Relaxed surfaces of LaCaTeP (R3m)

Miller indices refer to the conventional cell with roughly a = 4.3 Å, c = 21.4 Å. A slab's termination, or an adsorbate's site, needn't be the most stable one. Unless it was free, the lattice is the bulk crystal's, which may come from another functional.

A (11-20) slab (4 Ca, 4 La, 4 P and 4 Te atoms), relaxed in RPBE:
16
Lattice="7.6676 0 0 2.5559 7.3316 0 0 0 22.2804" pbc="T T F"
Te 7.657 5.226 7.622
La 0.127 0.02 7.988
P 2.506 1.518 7.975
Ca 5.042 3.213 8.122
Ca 1.221 3.249 9.868
La 6.438 7.306 9.871
P 6.434 1.511 9.959
Te 3.803 5.237 10.049
Te 7.636 5.237 12.232
P 2.6 1.511 12.322
Ca 5.055 3.249 12.412
La 2.604 7.306 12.409
Ca 1.209 3.213 14.158
La 3.961 0.02 14.292
P 6.339 1.518 14.305
Te 3.823 5.226 14.659

A (11-20) slab with H added as an adsorbate (4 Ca, 1 H, 4 La, 4 P and 4 Te atoms), relaxed in RPBE with the first 8 atoms held:
17
Lattice="7.6676 0 0 2.5559 7.3316 0 0 0 22.2804" pbc="T T F"
Te 7.657 5.226 6.372
La 0.127 0.02 6.738
P 2.506 1.518 6.725
Ca 5.042 3.213 6.872
Ca 1.221 3.249 8.618
La 6.438 7.306 8.621
P 6.434 1.511 8.709
Te 3.803 5.237 8.799
La 0.034 0.011 11.036
Ca 5.076 3.197 11.036
Te 7.66 5.214 10.975
P 2.608 1.515 11.068
Ca 1.336 3.258 12.892
La 6.436 7.277 12.968
P 6.367 1.694 13.247
Te 3.844 5.269 13.341
H 6.827 0.335 13.511

A (11-20) slab with H added as an adsorbate (4 Ca, 1 H, 4 La, 4 P and 4 Te atoms), relaxed in RPBE with the first 8 atoms held:
17
Lattice="7.6676 0 0 2.5559 7.3316 0 0 0 22.2804" pbc="T T F"
Te 7.657 5.226 6.372
La 0.127 0.02 6.738
P 2.506 1.518 6.725
Ca 5.042 3.213 6.872
Ca 1.221 3.249 8.618
La 6.438 7.306 8.621
P 6.434 1.511 8.709
Te 3.803 5.237 8.799
Te 7.682 5.224 10.97
La 0.048 0.029 11.055
P 2.633 1.503 11.058
Ca 5.082 3.218 11.061
Ca 1.343 3.234 12.87
La 6.434 7.251 12.979
P 6.402 1.588 13.185
Te 3.82 5.278 13.357
H 6.079 2.972 13.496

A (11-20) slab with H added as an adsorbate (4 Ca, 1 H, 4 La, 4 P and 4 Te atoms, net moment 0.8 μB), relaxed in RPBE with the first 8 atoms held:
17
Lattice="7.6676 0 0 2.5559 7.3316 0 0 0 22.2804" pbc="T T F"
Te 7.657 5.226 6.372
La 0.127 0.02 6.738
P 2.506 1.518 6.725
Ca 5.042 3.213 6.872
Ca 1.221 3.249 8.618
La 6.438 7.306 8.621
P 6.434 1.511 8.709
Te 3.803 5.237 8.799
P 2.581 1.518 10.897
Ca 5.118 3.254 11.015
Te 7.679 5.247 11.035
La 2.572 7.326 11.113
P 6.366 1.587 13.046
La 3.758 0.2 13.135
Ca 1.372 3.123 13.059
Te 3.915 5.208 13.306
H 2.478 1.686 14.246

A (11-20) slab with H added as an adsorbate (4 Ca, 1 H, 4 La, 4 P and 4 Te atoms, net moment 0.1 μB), relaxed in RPBE with the first 8 atoms held:
17
Lattice="7.6676 0 0 2.5559 7.3316 0 0 0 22.2804" pbc="T T F"
Te 7.657 5.226 6.372
La 0.127 0.02 6.738
P 2.506 1.518 6.725
Ca 5.042 3.213 6.872
Ca 1.221 3.249 8.618
La 6.438 7.306 8.621
P 6.434 1.511 8.709
Te 3.803 5.237 8.799
P 2.504 1.476 10.988
Te 7.609 5.208 10.98
Ca 5.067 3.245 11.136
La 10.175 7.249 11.137
H 3.186 2.127 12.264
Ca 8.747 3.152 12.947
P 6.278 1.523 13.054
La 6.465 7.297 13.055
Te 3.773 5.225 13.396

A (11-20) slab with H added as an adsorbate (4 Ca, 1 H, 4 La, 4 P and 4 Te atoms, net moment 0.9 μB), relaxed in RPBE with the first 8 atoms held:
17
Lattice="7.6676 0 0 2.5559 7.3316 0 0 0 22.2804" pbc="T T F"
Te 7.657 5.226 6.372
La 0.127 0.02 6.738
P 2.506 1.518 6.725
Ca 5.042 3.213 6.872
Ca 1.221 3.249 8.618
La 6.438 7.306 8.621
P 6.434 1.511 8.709
Te 3.803 5.237 8.799
P 2.577 1.557 10.792
Ca 5.086 3.209 10.949
Te 7.659 5.28 11.055
La 0.083 0.001 11.333
Ca 1.215 3.082 12.925
La 3.679 0.105 12.987
P 6.164 1.625 13.075
H 1.54 0.904 13.392
Te 3.877 4.934 13.384
